Relaxed structures from a DFT study of Zr on Cu's site at the intrinsic stacking fault on (111) in Cu (Fm-3m)

They can include metastable forms and reference structures, such as a clean host or a free molecule. Learned potentials proposed many of the starting structures, and made any amorphous part.

A guest at one site (Cu131Zr), relaxed in r2SCAN:
132
Lattice="7.5852 -4.3793 0 0 8.7586 0 0 0 22.7193" pbc="T T T"
Cu 5.056 -2.919 2.048
Cu 7.584 -2.919 2.044
Cu 3.789 -0.728 2.042
Cu 6.32 -0.729 2.048
Cu 2.53 1.46 2.044
Cu 5.058 1.46 2.048
Cu 1.264 3.645 2.042
Cu 3.793 3.65 2.048
Cu 6.325 3.652 2.042
Cu 0 5.838 2.048
Cu 2.529 5.838 2.048
Cu 1.264 8.027 2.044
Cu 6.319 -3.647 4.101
Cu 5.044 -1.452 4.095
Cu 7.582 -1.459 4.101
Cu 1.264 0.73 4.09
Cu 3.795 0.732 4.101
Cu 6.321 0.73 4.112
Cu 2.532 2.92 4.101
Cu 5.069 2.927 4.095
Cu 1.264 5.095 4.095
Cu 3.793 5.109 4.112
Cu 0.001 7.296 4.101
Cu 2.527 7.296 4.101
Cu 6.293 -2.173 6.133
Cu 2.53 -0.001 6.14
Cu 1.264 2.191 6.14
Cu 3.821 2.206 6.133
Cu 7.584 4.378 6.14
Cu 1.264 6.536 6.133
Cu 3.782 -2.184 6.174
Cu 5.047 0.007 6.174
Cu 6.332 2.195 6.174
Cu -0.001 4.367 6.174
Cu 2.529 4.367 6.174
Cu 5.067 4.386 6.174
Cu 7.537 -2.892 8.149
Cu 2.577 1.488 8.149
Cu 1.264 7.973 8.149
Cu 5.034 -2.898 8.228
Cu 6.291 -0.721 8.228
Cu 5.079 1.481 8.228
Cu 3.822 3.659 8.228
Cu 0.007 5.809 8.228
Cu 2.521 5.809 8.228
Cu 3.76 -0.711 8.256
Cu 1.264 3.612 8.256
Cu 6.354 3.668 8.256
Cu 5.034 -1.447 10.32
Cu 7.513 -1.396 10.318
Zr 1.264 0.73 10.327
Cu 6.321 0.73 10.317
Cu 3.884 0.76 10.318
Cu 7.566 2.825 10.318
Cu 5.08 2.933 10.32
Cu 2.6 2.984 10.318
Cu 1.264 5.083 10.32
Cu 3.793 5.109 10.317
Cu 6.23 5.139 10.318
Cu 2.548 7.205 10.318
Cu 5.034 -2.903 12.414
Cu 3.761 -0.712 12.393
Cu 6.295 -0.718 12.414
Cu 5.08 1.476 12.414
Cu 1.264 3.613 12.393
Cu 3.818 3.661 12.414
Cu 6.353 3.668 12.393
Cu 0.003 5.811 12.414
Cu 2.526 5.811 12.414
Cu 7.53 -2.888 12.489
Cu 2.583 1.491 12.489
Cu 1.264 7.965 12.489
Cu 5.057 -1.46 14.474
Cu 7.584 -1.442 14.502
Cu 1.264 0.73 14.493
Cu 3.808 0.722 14.502
Cu 6.321 0.73 14.48
Cu 2.53 2.937 14.502
Cu 5.056 2.919 14.474
Cu 7.571 2.91 14.502
Cu 1.264 5.11 14.474
Cu 3.793 5.109 14.48
Cu 6.305 5.102 14.502
Cu 2.543 7.289 14.502
Cu 3.8 -2.192 16.546
Cu 6.322 -2.191 16.543
Cu -0.001 0 16.545
Cu 2.529 0 16.545
Cu 5.063 -0.005 16.546
Cu 1.264 2.19 16.545
Cu 3.791 2.189 16.543
Cu 6.313 2.187 16.546
Cu 0.001 4.387 16.546
Cu 2.527 4.387 16.546
Cu 5.051 4.374 16.546
Cu 1.264 6.571 16.543
Cu 5.059 -2.921 18.6
Cu 1.264 -0.731 18.599
Cu 3.793 -0.73 18.597
Cu 6.324 -0.731 18.6
Cu -0.001 1.46 18.599
Cu 2.529 1.46 18.599
Cu 5.055 1.458 18.6
Cu 1.264 3.649 18.597
Cu 3.79 3.649 18.6
Cu 6.321 3.649 18.597
Cu -0.001 5.842 18.6
Cu 2.529 5.842 18.6
Cu 2.529 -1.459 20.655
Cu 5.057 -1.46 20.655
Cu 1.264 0.73 20.65
Cu 3.792 0.729 20.655
Cu 6.321 0.73 20.653
Cu 0.001 2.92 20.655
Cu 2.527 2.92 20.655
Cu 5.057 2.92 20.655
Cu 7.584 2.92 20.655
Cu 1.264 5.109 20.655
Cu 3.793 5.109 20.653
Cu 6.321 5.108 20.655
Cu 6.321 -2.19 22.708
Cu 0.002 0.001 22.708
Cu 2.526 0.001 22.708
Cu 5.057 0.001 22.711
Cu 7.584 0 22.711
Cu 1.264 2.187 22.708
Cu 3.792 2.19 22.708
Cu 6.322 2.189 22.711
Cu 2.529 4.379 22.711
Cu 5.056 4.38 22.711
Cu 1.264 6.569 22.708
Cu 3.792 6.568 22.711

A guest at one site (Cu131Zr), relaxed in r2SCAN:
132
Lattice="7.5852 -4.3793 0 0 8.7586 0 0 0 22.7193" pbc="T T T"
Cu 5.057 -2.92 2.045
Cu 7.583 -2.917 2.038
Cu 3.792 -0.733 2.038
Cu 6.309 -0.723 2.031
Cu 2.528 1.46 2.029
Cu 5.059 1.462 2.038
Cu 1.261 3.65 2.038
Cu 3.795 3.65 2.038
Cu 6.333 3.657 2.031
Cu 0 5.839 2.045
Cu 2.528 5.825 2.031
Cu 1.265 8.026 2.038
Cu 6.329 -3.643 4.108
Cu 5.047 -1.456 4.108
Cu 7.558 -1.444 4.071
Cu 1.263 0.729 4.08
Cu 3.794 0.729 4.08
Cu 6.313 0.736 4.108
Cu 2.528 2.921 4.08
Cu 5.084 2.935 4.071
Cu 1.263 5.099 4.108
Cu 3.794 5.099 4.108
Cu 0.009 7.303 4.108
Cu 2.528 7.267 4.071
Cu 2.528 -0.056 6.092
Cu 1.215 2.218 6.092
Cu 3.841 2.218 6.092
Cu 6.301 -2.174 6.166
Cu 0.023 0.013 6.183
Cu 5.034 0.013 6.183
Cu 7.562 0.009 6.166
Cu 6.34 2.205 6.166
Cu 2.528 4.353 6.183
Cu 5.08 4.388 6.166
Cu 1.268 6.544 6.166
Cu 3.789 6.544 6.166
Cu 5.057 -2.92 8.248
Cu 0 5.839 8.248
Cu 7.495 -2.918 8.251
Cu 3.836 -0.809 8.251
Cu 6.32 -0.729 8.252
Zr 2.528 1.46 8.263
Cu 5.147 1.462 8.251
Cu 1.218 3.726 8.251
Cu 3.839 3.726 8.251
Cu 6.322 3.65 8.252
Cu 2.528 5.838 8.252
Cu 1.221 7.95 8.251
Cu 5.078 -1.472 10.338
Cu 2.528 -1.433 10.33
Cu 6.342 0.718 10.338
Cu 0.023 2.906 10.33
Cu 5.034 2.906 10.33
Cu 7.564 2.907 10.338
Cu 1.264 5.133 10.338
Cu 3.793 5.133 10.338
Cu 6.3 5.097 10.338
Cu 1.206 0.696 10.413
Cu 3.851 0.696 10.413
Cu 2.528 2.987 10.413
Cu 5.057 -2.92 12.412
Cu 7.57 -2.909 12.435
Cu 3.791 -0.748 12.435
Cu 6.315 -0.726 12.407
Cu 2.528 1.46 12.417
Cu 5.072 1.47 12.435
Cu 1.248 3.658 12.435
Cu 3.809 3.658 12.435
Cu 6.327 3.653 12.407
Cu 0 5.839 12.412
Cu 2.528 5.832 12.407
Cu 1.265 8.01 12.435
Cu 5.061 -1.463 14.482
Cu 7.581 -1.457 14.484
Cu 1.264 0.73 14.477
Cu 3.792 0.73 14.477
Cu 6.326 0.728 14.482
Cu 2.528 2.919 14.477
Cu 5.061 2.922 14.484
Cu 7.581 2.916 14.482
Cu 1.263 5.114 14.482
Cu 3.793 5.114 14.482
Cu 6.316 5.107 14.482
Cu 2.528 7.294 14.484
Cu 3.793 -2.188 16.538
Cu 6.322 -2.191 16.538
Cu 0 0 16.531
Cu 2.528 0 16.533
Cu 5.057 0 16.531
Cu 1.264 2.19 16.533
Cu 3.793 2.19 16.533
Cu 6.32 2.188 16.538
Cu 0.002 4.379 16.538
Cu 2.528 4.38 16.531
Cu 5.055 4.379 16.538
Cu 1.263 6.571 16.538
Cu 5.057 -2.92 18.591
Cu 1.263 -0.729 18.591
Cu 3.793 -0.729 18.591
Cu 6.32 -0.73 18.591
Cu 0.001 1.459 18.591
Cu 2.528 1.46 18.584
Cu 5.056 1.459 18.591
Cu 1.266 3.65 18.591
Cu 3.791 3.65 18.591
Cu 6.322 3.65 18.591
Cu 0 5.839 18.591
Cu 2.528 5.838 18.591
Cu 6.321 -3.649 20.647
Cu 2.528 -1.46 20.644
Cu 5.057 -1.46 20.647
Cu 1.267 0.731 20.643
Cu 3.79 0.731 20.643
Cu 6.321 0.73 20.647
Cu 0 2.919 20.644
Cu 2.528 2.917 20.643
Cu 5.057 2.919 20.644
Cu 1.264 5.109 20.647
Cu 3.793 5.109 20.647
Cu 0 7.298 20.647
Cu 3.792 -2.19 22.703
Cu 6.321 -2.189 22.703
Cu 0.004 0.002 22.697
Cu 2.528 -0.001 22.701
Cu 5.053 0.002 22.697
Cu 1.263 2.19 22.701
Cu 3.794 2.19 22.701
Cu 6.321 2.19 22.703
Cu 0 4.379 22.703
Cu 2.528 4.374 22.697
Cu 5.057 4.379 22.703
Cu 1.264 6.569 22.703

A guest at one site (Cu131Zr), relaxed in r2SCAN:
132
Lattice="7.5852 -4.3793 0 0 8.7586 0 0 0 22.7193" pbc="T T T"
Cu 5.028 -2.903 2.005
Cu 1.265 -0.731 2.015
Cu 3.784 -0.723 2.044
Cu 6.319 -0.74 2.044
Cu 0 1.461 2.015
Cu 2.557 1.476 2.005
Cu 5.067 1.463 2.044
Cu 1.266 3.639 2.044
Cu 6.32 3.649 2.015
Cu 3.801 3.656 2.044
Cu 0 5.806 2.005
Cu 2.519 5.843 2.044
Cu 6.27 -3.62 4.024
Cu 1.315 0.759 4.024
Cu 0 7.24 4.024
Cu 5.033 -1.45 4.102
Cu 2.505 -1.446 4.119
Cu 3.813 0.745 4.102
Cu 6.324 0.705 4.102
Cu 0 2.893 4.119
Cu 2.552 2.929 4.102
Cu 5.08 2.933 4.119
Cu 1.261 5.084 4.102
Cu 3.772 5.125 4.102
Cu 3.792 -2.189 6.188
Cu 6.276 -2.112 6.188
Zr 0 0 6.187
Cu 2.618 0 6.188
Cu 5.057 0 6.187
Cu 6.277 2.112 6.188
Cu 3.793 2.19 6.188
Cu 1.309 2.267 6.188
Cu 0 4.379 6.188
Cu 2.528 4.379 6.187
Cu 4.967 4.38 6.188
Cu 1.309 6.491 6.188
Cu 5.079 -2.933 8.256
Cu 1.315 -0.759 8.348
Cu 3.813 -0.745 8.272
Cu 6.324 -0.705 8.272
Cu 2.506 1.447 8.256
Cu 5.033 1.45 8.272
Cu 0 1.519 8.348
Cu 3.772 3.634 8.272
Cu 6.27 3.62 8.348
Cu 1.261 3.675 8.272
Cu 2.552 5.829 8.272
Cu 0 5.865 8.256
Cu 5.066 -1.462 10.335
Cu 3.786 0.723 10.335
Cu 6.318 0.739 10.335
Cu 2.519 2.917 10.335
Cu 1.267 5.119 10.335
Cu 3.8 5.102 10.335
Cu 6.32 -3.649 10.36
Cu 2.556 -1.476 10.371
Cu 1.265 0.73 10.36
Cu 5.029 2.903 10.371
Cu 0 2.952 10.371
Cu 0 7.298 10.36
Cu 5.052 -2.917 12.411
Cu 1.266 -0.731 12.415
Cu 3.798 -0.727 12.416
Cu 6.315 -0.727 12.416
Cu 0 1.462 12.415
Cu 2.533 1.462 12.411
Cu 5.057 1.453 12.416
Cu 6.319 3.648 12.415
Cu 1.27 3.653 12.416
Cu 3.787 3.653 12.416
Cu 0 5.834 12.411
Cu 2.528 5.833 12.416
Cu 6.32 -3.649 14.471
Cu 2.529 -1.46 14.47
Cu 5.058 -1.46 14.475
Cu 1.265 0.731 14.471
Cu 3.792 0.729 14.475
Cu 6.321 0.731 14.475
Cu 0 2.92 14.47
Cu 2.527 2.919 14.475
Cu 5.056 2.919 14.47
Cu 1.265 5.111 14.475
Cu 3.794 5.108 14.475
Cu 0 7.297 14.471
Cu 3.793 -2.19 16.528
Cu 6.322 -2.189 16.527
Cu 0 0 16.521
Cu 2.528 -0.001 16.527
Cu 5.057 0 16.527
Cu 1.263 2.19 16.527
Cu 3.793 2.19 16.528
Cu 6.32 2.191 16.527
Cu 0 4.379 16.528
Cu 2.528 4.379 16.527
Cu 5.057 4.378 16.527
Cu 1.265 6.57 16.527
Cu 5.057 -2.92 18.58
Cu 1.262 -0.728 18.579
Cu 3.793 -0.729 18.583
Cu 6.32 -0.73 18.583
Cu 0 1.457 18.579
Cu 2.528 1.46 18.58
Cu 5.057 1.459 18.583
Cu 1.265 3.65 18.583
Cu 3.792 3.65 18.583
Cu 6.324 3.651 18.579
Cu 0 5.839 18.58
Cu 2.528 5.838 18.583
Cu 6.32 -3.649 20.636
Cu 2.524 -1.457 20.632
Cu 5.056 -1.46 20.639
Cu 1.265 0.73 20.636
Cu 3.793 0.73 20.639
Cu 6.321 0.73 20.639
Cu 0 2.915 20.632
Cu 2.529 2.919 20.639
Cu 5.061 2.922 20.632
Cu 1.264 5.109 20.639
Cu 3.792 5.11 20.639
Cu 0 7.298 20.636
Cu 3.78 -2.182 22.686
Cu 6.318 -2.189 22.693
Cu 0 0 22.684
Cu 2.53 0.002 22.693
Cu 5.057 0 22.7
Cu 1.267 2.19 22.693
Cu 3.805 2.197 22.686
Cu 6.322 2.187 22.693
Cu 0 4.365 22.686
Cu 2.528 4.379 22.7
Cu 5.055 4.382 22.693
Cu 1.263 6.566 22.693

A guest at one site (Cu131Zr), relaxed in r2SCAN:
132
Lattice="7.5852 -4.3793 0 0 8.7586 0 0 0 22.7193" pbc="T T T"
Cu 5.057 -2.92 2.06
Cu 7.496 -2.919 2.059
Cu 3.837 -0.808 2.059
Cu 6.321 -0.73 2.059
Zr 2.528 1.46 2.059
Cu 5.146 1.46 2.059
Cu 6.321 3.649 2.059
Cu 1.219 3.727 2.059
Cu 3.838 3.727 2.059
Cu 0 5.839 2.06
Cu 2.528 5.839 2.059
Cu 1.22 7.951 2.059
Cu 5.08 -1.469 4.145
Cu 2.528 -1.434 4.129
Cu 6.341 0.714 4.145
Cu 0.023 2.906 4.129
Cu 5.034 2.906 4.129
Cu 7.562 2.91 4.145
Cu 1.268 5.134 4.145
Cu 3.789 5.134 4.145
Cu 6.301 5.094 4.145
Cu 1.214 0.701 4.222
Cu 3.843 0.701 4.222
Cu 2.528 2.978 4.222
Cu 3.794 -2.179 6.203
Cu 6.329 -2.196 6.203
Cu 2.528 -0.001 6.231
Cu 5.085 -0.016 6.241
Cu 1.263 2.19 6.231
Cu 3.794 2.19 6.231
Cu 6.313 2.183 6.203
Cu 0.01 4.376 6.203
Cu 2.528 4.412 6.241
Cu 5.047 4.376 6.203
Cu 7.557 4.363 6.241
Cu 1.262 6.579 6.203
Cu 5.057 -2.92 8.265
Cu 7.583 -2.922 8.272
Cu 3.796 -0.73 8.272
Cu 6.334 -0.737 8.279
Cu 2.528 1.46 8.281
Cu 5.059 1.457 8.272
Cu 6.308 3.642 8.279
Cu 1.265 3.652 8.272
Cu 3.792 3.652 8.272
Cu 0 5.839 8.265
Cu 2.528 5.854 8.279
Cu 1.261 8.028 8.272
Cu 6.321 -3.649 10.329
Cu 2.528 -1.455 10.337
Cu 5.057 -1.46 10.329
Cu 1.263 0.729 10.331
Cu 3.794 0.729 10.331
Cu 6.321 0.73 10.329
Cu 0.005 2.917 10.337
Cu 2.528 2.921 10.331
Cu 5.052 2.917 10.337
Cu 1.264 5.109 10.329
Cu 3.793 5.109 10.329
Cu 0 7.299 10.329
Cu 5.057 -2.92 12.394
Cu 1.262 -0.729 12.398
Cu 3.795 -0.729 12.398
Cu 6.322 -0.73 12.396
Cu -0.001 1.458 12.398
Cu 2.528 1.46 12.391
Cu 5.057 1.458 12.398
Cu 6.32 3.649 12.396
Cu 1.266 3.651 12.398
Cu 3.791 3.651 12.398
Cu 0 5.839 12.394
Cu 2.528 5.84 12.396
Cu 6.32 -3.649 14.456
Cu 2.528 -1.459 14.453
Cu 5.057 -1.461 14.456
Cu 1.267 0.731 14.453
Cu 3.79 0.731 14.453
Cu 6.322 0.73 14.456
Cu 0.001 2.919 14.453
Cu 2.528 2.917 14.453
Cu 5.056 2.919 14.453
Cu 1.264 5.11 14.456
Cu 3.793 5.11 14.456
Cu 0 7.298 14.456
Cu 3.792 -2.19 16.511
Cu 6.321 -2.189 16.511
Cu 0.004 0.002 16.504
Cu 2.528 -0.001 16.509
Cu 5.053 0.002 16.504
Cu 1.263 2.19 16.509
Cu 3.794 2.19 16.509
Cu 6.321 2.19 16.511
Cu 0 4.379 16.511
Cu 2.528 4.375 16.504
Cu 5.057 4.379 16.511
Cu 1.264 6.569 16.511
Cu 5.057 -2.92 18.572
Cu 7.583 -2.917 18.565
Cu 3.792 -0.733 18.565
Cu 6.308 -0.723 18.557
Cu 2.528 1.46 18.556
Cu 5.059 1.462 18.565
Cu 1.261 3.65 18.565
Cu 3.796 3.65 18.565
Cu 6.334 3.657 18.557
Cu 0 5.839 18.572
Cu 2.528 5.825 18.557
Cu 1.265 8.026 18.565
Cu 6.329 -3.643 20.635
Cu 5.047 -1.456 20.635
Cu 7.557 -1.443 20.596
Cu 1.263 0.729 20.606
Cu 3.794 0.729 20.606
Cu 6.313 0.737 20.635
Cu 2.528 2.921 20.606
Cu 5.085 2.936 20.596
Cu 1.262 5.099 20.635
Cu 3.794 5.099 20.635
Cu 0.01 7.302 20.635
Cu 2.528 7.266 20.596
Cu 2.528 -0.059 22.616
Cu 1.214 2.219 22.616
Cu 3.843 2.219 22.616
Cu 6.301 -2.174 22.693
Cu 0.023 0.013 22.709
Cu 5.034 0.013 22.709
Cu 7.562 0.01 22.693
Cu 6.341 2.205 22.693
Cu 2.528 4.353 22.709
Cu 5.08 4.389 22.693
Cu 1.268 6.544 22.693
Cu 3.789 6.544 22.693

A guest at one site (Cu131Zr), relaxed in r2SCAN:
132
Lattice="7.5852 -4.3793 0 0 8.7586 0 0 0 22.7193" pbc="T T T"
Cu 5.08 -2.933 2.064
Cu 3.813 -0.745 2.081
Cu 6.324 -0.705 2.081
Cu 2.506 1.447 2.064
Cu 5.033 1.45 2.081
Cu 3.772 3.634 2.081
Cu 1.261 3.675 2.081
Cu 2.552 5.829 2.081
Cu 0 5.865 2.064
Cu 1.315 -0.759 2.158
Cu 0 1.518 2.158
Cu 6.27 3.62 2.158
Cu 5.067 -1.463 4.139
Cu 3.785 0.723 4.139
Cu 6.319 0.74 4.139
Cu 2.519 2.916 4.139
Cu 1.266 5.119 4.139
Cu 3.801 5.103 4.139
Cu 6.32 -3.649 4.167
Cu 2.557 -1.476 4.177
Cu 1.265 0.731 4.167
Cu 5.028 2.903 4.177
Cu 0 2.952 4.177
Cu 0 7.297 4.167
Cu 3.805 -2.197 6.216
Cu 6.322 -2.187 6.209
Cu 0 0 6.218
Cu 2.53 -0.002 6.209
Cu 5.057 0 6.202
Cu 1.263 2.192 6.209
Cu 3.78 2.182 6.216
Cu 6.318 2.189 6.209
Cu 0 4.394 6.216
Cu 2.528 4.379 6.202
Cu 5.055 4.377 6.209
Cu 1.267 6.568 6.209
Cu 5.061 -2.922 8.268
Cu 1.265 -0.731 8.264
Cu 3.793 -0.73 8.262
Cu 6.321 -0.73 8.262
Cu 0 1.461 8.264
Cu 2.524 1.457 8.268
Cu 5.057 1.46 8.262
Cu 1.264 3.65 8.262
Cu 3.792 3.649 8.262
Cu 6.32 3.649 8.264
Cu 0 5.844 8.268
Cu 2.529 5.839 8.262
Cu 6.323 -3.65 10.324
Cu 2.529 -1.46 10.324
Cu 5.057 -1.459 10.321
Cu 1.262 0.729 10.324
Cu 3.793 0.729 10.321
Cu 6.32 0.73 10.321
Cu 0 2.92 10.324
Cu 2.528 2.92 10.321
Cu 5.057 2.919 10.324
Cu 1.265 5.109 10.321
Cu 3.792 5.109 10.321
Cu 0 7.301 10.324
Cu 5.057 -2.919 12.385
Cu 1.262 -0.729 12.386
Cu 3.793 -0.729 12.388
Cu 6.32 -0.73 12.388
Cu 0 1.458 12.386
Cu 2.529 1.46 12.385
Cu 5.057 1.459 12.388
Cu 1.265 3.65 12.388
Cu 3.792 3.65 12.388
Cu 6.323 3.65 12.386
Cu 0 5.839 12.385
Cu 2.528 5.838 12.388
Cu 6.32 -3.649 14.446
Cu 2.524 -1.457 14.441
Cu 5.057 -1.46 14.448
Cu 1.265 0.731 14.446
Cu 3.793 0.73 14.448
Cu 6.321 0.73 14.448
Cu 0 2.915 14.441
Cu 2.529 2.92 14.448
Cu 5.061 2.922 14.441
Cu 1.264 5.109 14.448
Cu 3.792 5.109 14.448
Cu 0 7.297 14.446
Cu 3.78 -2.182 16.494
Cu 6.318 -2.189 16.501
Cu 0 0 16.492
Cu 2.53 0.002 16.501
Cu 5.057 0 16.508
Cu 1.267 2.19 16.501
Cu 3.805 2.197 16.494
Cu 6.322 2.187 16.501
Cu 0 4.365 16.494
Cu 2.528 4.379 16.508
Cu 5.055 4.382 16.501
Cu 1.263 6.566 16.501
Cu 5.028 -2.903 18.532
Cu 1.265 -0.731 18.542
Cu 0 1.461 18.542
Cu 2.557 1.476 18.532
Cu 6.32 3.649 18.542
Cu 0 5.806 18.532
Cu 3.785 -0.723 18.571
Cu 6.319 -0.74 18.571
Cu 5.067 1.463 18.571
Cu 1.266 3.639 18.571
Cu 3.801 3.656 18.571
Cu 2.519 5.843 18.571
Cu 6.27 -3.62 20.551
Cu 5.033 -1.45 20.629
Cu 2.506 -1.447 20.645
Cu 3.813 0.745 20.629
Cu 6.324 0.705 20.629
Cu 1.315 0.759 20.551
Cu 0 2.893 20.645
Cu 2.552 2.929 20.629
Cu 5.08 2.933 20.645
Cu 1.261 5.084 20.629
Cu 3.772 5.125 20.629
Cu 0 7.24 20.551
Cu 3.793 -2.19 22.714
Cu 6.276 -2.112 22.714
Zr 0 0 22.714
Cu 2.618 0 22.714
Cu 5.057 0 22.714
Cu 6.276 2.112 22.714
Cu 3.793 2.19 22.714
Cu 1.309 2.267 22.714
Cu 0 4.379 22.714
Cu 2.528 4.379 22.714
Cu 4.967 4.379 22.714
Cu 1.309 6.491 22.714
